Relaxed surfaces of BaAgAl4Si2 (R-3m)

Miller indices refer to the conventional cell with roughly a = 4.2 Å, c = 34.2 Å. A slab's termination, or an adsorbate's site, needn't be the most stable one. Unless it was free, the lattice is the bulk crystal's, which may come from another functional.

A (0001) slab (2 Ag, 8 Al, 2 Ba and 4 Si atoms), relaxed in r2SCAN:
16
Lattice="4.2252 0 0 0 7.3183 0 0 0 27.1898" pbc="T T F"
Ba 0 7.291 8.22
Si 0 2.454 10.104
Si 2.113 6.061 10.155
Al 2.113 1.234 10.93
Al 0 4.844 10.927
Al 0 2.436 12.626
Al 2.113 6.102 12.692
Ag 2.113 1.22 13.595
Ag 0 4.879 13.595
Al 2.113 3.655 14.498
Al 0 0.003 14.564
Al 2.113 1.206 16.26
Al 0 4.914 16.263
Si 2.113 3.697 17.034
Si 0 7.304 17.086
Ba 0 2.467 18.969
